Relaxed structures from a DFT study of InP (F-43m); in tension along [221]

They can include metastable forms, forms that only their symmetry keeps from distorting, and reference structures, such as a clean host or a free molecule. Many lattices were held, and may come from another functional.

The crystal (InP), relaxed in r2SCAN with its tensile strain held at 1% and its other strains free:
{"group": "Cm", "cell": {"a": 7.215, "b": 4.174, "c": 4.215, "beta": 125.35}, "sites": [["In", "2a", 0.4992, 0.5, 0.9984], ["P", "2a", 0.2508, 0.5, 0.2516]]}

The crystal (InP), relaxed in r2SCAN with its tensile strain held at 2.5% and its other strains free:
{"group": "Cm", "cell": {"a": 7.191, "b": 4.17, "c": 4.275, "beta": 125.55}, "sites": [["In", "2a", 0.498, 0.5, 0.9964], ["P", "2a", 0.252, 0.5, 0.2536]]}

The crystal (InP), relaxed in r2SCAN with its tensile strain held at 5% and its other strains free:
{"group": "Cm", "cell": {"a": 7.155, "b": 4.164, "c": 4.375, "beta": 125.91}, "sites": [["In", "2a", 0.4962, 0.5, 0.9934], ["P", "2a", 0.2538, 0.5, 0.2566]]}

The crystal (InP), relaxed in r2SCAN with its tensile strain held at 7.5% and its other strains free:
{"group": "Cm", "cell": {"a": 7.119, "b": 4.162, "c": 4.48, "beta": 126.47}, "sites": [["In", "2a", 0.4945, 0.5, 0.9912], ["P", "2a", 0.2555, 0.5, 0.2588]]}

The crystal (InP), relaxed in r2SCAN with its tensile strain held at 10% and its other strains free:
{"group": "Cm", "cell": {"a": 7.094, "b": 4.161, "c": 4.586, "beta": 127.11}, "sites": [["In", "2a", 0.493, 0.5, 0.9896], ["P", "2a", 0.257, 0.5, 0.2604]]}

The crystal (InP), relaxed in r2SCAN with its tensile strain held at 12.5% and its other strains free:
{"group": "Cm", "cell": {"a": 7.066, "b": 4.164, "c": 4.696, "beta": 127.89}, "sites": [["In", "2a", 0.4917, 0.5, 0.9886], ["P", "2a", 0.2583, 0.5, 0.2614]]}

The crystal (InP), relaxed in r2SCAN with its tensile strain held at 15% and its other strains free:
{"group": "Cm", "cell": {"a": 7.049, "b": 4.168, "c": 4.808, "beta": 128.79}, "sites": [["In", "2a", 0.4903, 0.5, 0.9882], ["P", "2a", 0.2597, 0.5, 0.2618]]}

The crystal (InP), relaxed in r2SCAN with its tensile strain held at 17.5% and its other strains free:
{"group": "Cm", "cell": {"a": 7.026, "b": 4.174, "c": 4.919, "beta": 129.73}, "sites": [["In", "2a", 0.4891, 0.5, 0.9883], ["P", "2a", 0.2609, 0.5, 0.2617]]}

The crystal (InP), relaxed in r2SCAN with its tensile strain held at 22.5% and its other strains free:
{"group": "Cm", "cell": {"a": 7.002, "b": 4.185, "c": 5.141, "beta": 131.52}, "sites": [["In", "2a", 0.4872, 0.5, 0.994], ["P", "2a", 0.2628, 0.5, 0.256]]}

The crystal (InP), relaxed in r2SCAN with its tensile strain held at 20% and its other strains free:
{"group": "Cm", "cell": {"a": 7.013, "b": 4.18, "c": 5.031, "beta": 130.66}, "sites": [["In", "2a", 0.488, 0.5, 0.99], ["P", "2a", 0.262, 0.5, 0.26]]}

The crystal (InP), relaxed in PBEsol with its tensile strain held at 1% and its other strains free:
{"group": "Cm", "cell": {"a": 7.184, "b": 4.152, "c": 4.196, "beta": 125.36}, "sites": [["In", "2a", 0.4991, 0.5, 0.9984], ["P", "2a", 0.2509, 0.5, 0.2516]]}

The crystal (InP), relaxed in PBEsol with its tensile strain held at 2.5% and its other strains free:
{"group": "Cm", "cell": {"a": 7.156, "b": 4.15, "c": 4.255, "beta": 125.55}, "sites": [["In", "2a", 0.4979, 0.5, 0.9962], ["P", "2a", 0.2521, 0.5, 0.2538]]}

The crystal (InP), relaxed in PBEsol with its tensile strain held at 5% and its other strains free:
{"group": "Cm", "cell": {"a": 7.116, "b": 4.144, "c": 4.355, "beta": 125.92}, "sites": [["In", "2a", 0.496, 0.5, 0.993], ["P", "2a", 0.254, 0.5, 0.257]]}

The crystal (InP), relaxed in PBEsol with its tensile strain held at 7.5% and its other strains free:
{"group": "Cm", "cell": {"a": 7.082, "b": 4.143, "c": 4.459, "beta": 126.47}, "sites": [["In", "2a", 0.4943, 0.5, 0.9907], ["P", "2a", 0.2557, 0.5, 0.2593]]}

The crystal (InP), relaxed in PBEsol with its tensile strain held at 10% and its other strains free:
{"group": "Cm", "cell": {"a": 7.052, "b": 4.141, "c": 4.565, "beta": 127.13}, "sites": [["In", "2a", 0.4926, 0.5, 0.9887], ["P", "2a", 0.2574, 0.5, 0.2613]]}

The crystal (InP), relaxed in PBEsol with its tensile strain held at 12.5% and its other strains free:
{"group": "Cm", "cell": {"a": 7.024, "b": 4.144, "c": 4.674, "beta": 127.95}, "sites": [["In", "2a", 0.491, 0.5, 0.9874], ["P", "2a", 0.259, 0.5, 0.2626]]}

The crystal (InP), relaxed in PBEsol with its tensile strain held at 15% and its other strains free:
{"group": "Cm", "cell": {"a": 6.997, "b": 4.149, "c": 4.786, "beta": 128.9}, "sites": [["In", "2a", 0.4894, 0.5, 0.9864], ["P", "2a", 0.2606, 0.5, 0.2636]]}

The crystal (InP), relaxed in PBEsol with its tensile strain held at 17.5% and its other strains free:
{"group": "Cm", "cell": {"a": 6.973, "b": 4.156, "c": 4.901, "beta": 130.0}, "sites": [["In", "2a", 0.4877, 0.5, 0.9859], ["P", "2a", 0.2623, 0.5, 0.2641]]}

The crystal (InP), relaxed in PBEsol with its tensile strain held at 22.5% and its other strains free:
{"group": "Cm", "cell": {"a": 6.767, "b": 4.174, "c": 4.721, "beta": 130.1}, "sites": [["In", "2a", 0.0037, 0, 0.0317], ["P", "2a", 0.4963, 0, 0.7183]]}

The crystal (InP), relaxed in PBEsol with its tensile strain held at 21.25% and its other strains free:
{"group": "Cm", "cell": {"a": 6.923, "b": 4.169, "c": 5.077, "beta": 131.95}, "sites": [["In", "2a", 0.4845, 0.5, 0.985], ["P", "2a", 0.2655, 0.5, 0.265]]}

The crystal (InP), relaxed in PBEsol with its tensile strain held at 21.88% and its other strains free:
{"group": "Cm", "cell": {"a": 6.86, "b": 4.174, "c": 4.992, "beta": 131.85}, "sites": [["In", "2a", 0.001, 0, 0.0211], ["P", "2a", 0.499, 0, 0.7289]]}

The crystal (InP), relaxed in PBEsol with its tensile strain held at 21.25% and its other strains free:
{"group": "Cm", "cell": {"a": 6.883, "b": 4.171, "c": 5.064, "beta": 132.5}, "sites": [["In", "2a", 0.0011, 0, 0.0194], ["P", "2a", 0.4989, 0, 0.7306]]}

The crystal (InP), relaxed in PBEsol with its tensile strain held at 20% and its other strains free:
{"group": "Cm", "cell": {"a": 6.926, "b": 4.167, "c": 5.021, "beta": 131.5}, "sites": [["In", "2a", 0.4849, 0.5, 0.9841], ["P", "2a", 0.2651, 0.5, 0.2659]]}

The crystal (InP), relaxed in PBEsol with its tensile strain held at 20.64% and its other strains free:
{"group": "Cm", "cell": {"a": 6.91, "b": 4.167, "c": 5.058, "beta": 132.15}, "sites": [["In", "2a", 0.4833, 0.5, 0.9824], ["P", "2a", 0.2667, 0.5, 0.2676]]}

The crystal (InP), relaxed in RPBE with its tensile strain held at 1% and its other strains free:
{"group": "Cm", "cell": {"a": 7.355, "b": 4.25, "c": 4.294, "beta": 125.34}, "sites": [["In", "2a", 0.4992, 0.5, 0.9986], ["P", "2a", 0.2508, 0.5, 0.2514]]}

The crystal (InP), relaxed in RPBE with its tensile strain held at 2.5% and its other strains free:
{"group": "Cm", "cell": {"a": 7.332, "b": 4.248, "c": 4.354, "beta": 125.51}, "sites": [["In", "2a", 0.4983, 0.5, 0.9969], ["P", "2a", 0.2517, 0.5, 0.2531]]}

The crystal (InP), relaxed in RPBE with its tensile strain held at 5% and its other strains free:
{"group": "Cm", "cell": {"a": 7.3, "b": 4.244, "c": 4.455, "beta": 125.82}, "sites": [["In", "2a", 0.4968, 0.5, 0.9943], ["P", "2a", 0.2532, 0.5, 0.2557]]}

The crystal (InP), relaxed in RPBE with its tensile strain held at 7.5% and its other strains free:
{"group": "Cm", "cell": {"a": 7.274, "b": 4.242, "c": 4.56, "beta": 126.27}, "sites": [["In", "2a", 0.4954, 0.5, 0.9926], ["P", "2a", 0.2546, 0.5, 0.2574]]}

The crystal (InP), relaxed in RPBE with its tensile strain held at 10% and its other strains free:
{"group": "Cm", "cell": {"a": 7.253, "b": 4.24, "c": 4.665, "beta": 126.77}, "sites": [["In", "2a", 0.4943, 0.5, 0.9917], ["P", "2a", 0.2557, 0.5, 0.2583]]}

The crystal (InP), relaxed in RPBE with its tensile strain held at 12.5% and its other strains free:
{"group": "Cm", "cell": {"a": 7.238, "b": 4.241, "c": 4.773, "beta": 127.35}, "sites": [["In", "2a", 0.4934, 0.5, 0.9916], ["P", "2a", 0.2566, 0.5, 0.2584]]}

The crystal (InP), relaxed in RPBE with its tensile strain held at 15% and its other strains free:
{"group": "Cm", "cell": {"a": 7.225, "b": 4.242, "c": 4.88, "beta": 127.94}, "sites": [["In", "2a", 0.4928, 0.5, 0.9923], ["P", "2a", 0.2572, 0.5, 0.2577]]}

The crystal (InP), relaxed in RPBE with its tensile strain held at 20% and its other strains free:
{"group": "Cm", "cell": {"a": 7.213, "b": 4.248, "c": 5.078, "beta": 128.39}, "sites": [["In", "2a", 0.4936, 0.5, 0.0012], ["P", "2a", 0.2564, 0.5, 0.2488]]}

The crystal (InP), relaxed in RPBE with its tensile strain held at 17.5% and its other strains free:
{"group": "Cm", "cell": {"a": 7.215, "b": 4.244, "c": 4.981, "beta": 128.26}, "sites": [["In", "2a", 0.4929, 0.5, 0.9957], ["P", "2a", 0.2571, 0.5, 0.2543]]}
